Relaxed crystal structures

BaSm2PtO5 (P4/mbm), relaxed in PBE:
{"group": "P4/mbm", "cell": {"a": 6.73, "c": 5.959}, "sites": [["Ba", "2a", 0, 0, 0], ["Sm", "4h", 0.1743, 0.6743, 0.5], ["Pt", "2d", 0, 0.5, 0], ["O", "2b", 0, 0, 0.5], ["O", "8k", 0.3608, 0.8608, 0.2564]]}

Ba2SmBiO6 (C2/m), relaxed in PBE:
{"group": "I2/m", "cell": {"a": 6.225, "b": 6.187, "c": 8.724, "beta": 90.37}, "sites": [["Ba", "4i", 0.5072, 0, 0.2486], ["Sm", "2a", 0, 0, 0], ["Bi", "2c", 0, 0, 0.5], ["O", "4i", 0.0717, 0, 0.2606], ["O", "8j", 0.2612, 0.2578, -0.0393]]}

BaPtTeO6 (P312), relaxed in PBE:
{"group": "P312", "cell": {"a": 5.322, "c": 5.842}, "sites": [["Ba", "1a", 0, 0, 0], ["Pt", "1d", "1/3", "2/3", 0.5], ["Te", "1f", "2/3", "1/3", 0.5], ["O", "6l", 0.3767, 0.0075, 0.3114]]}
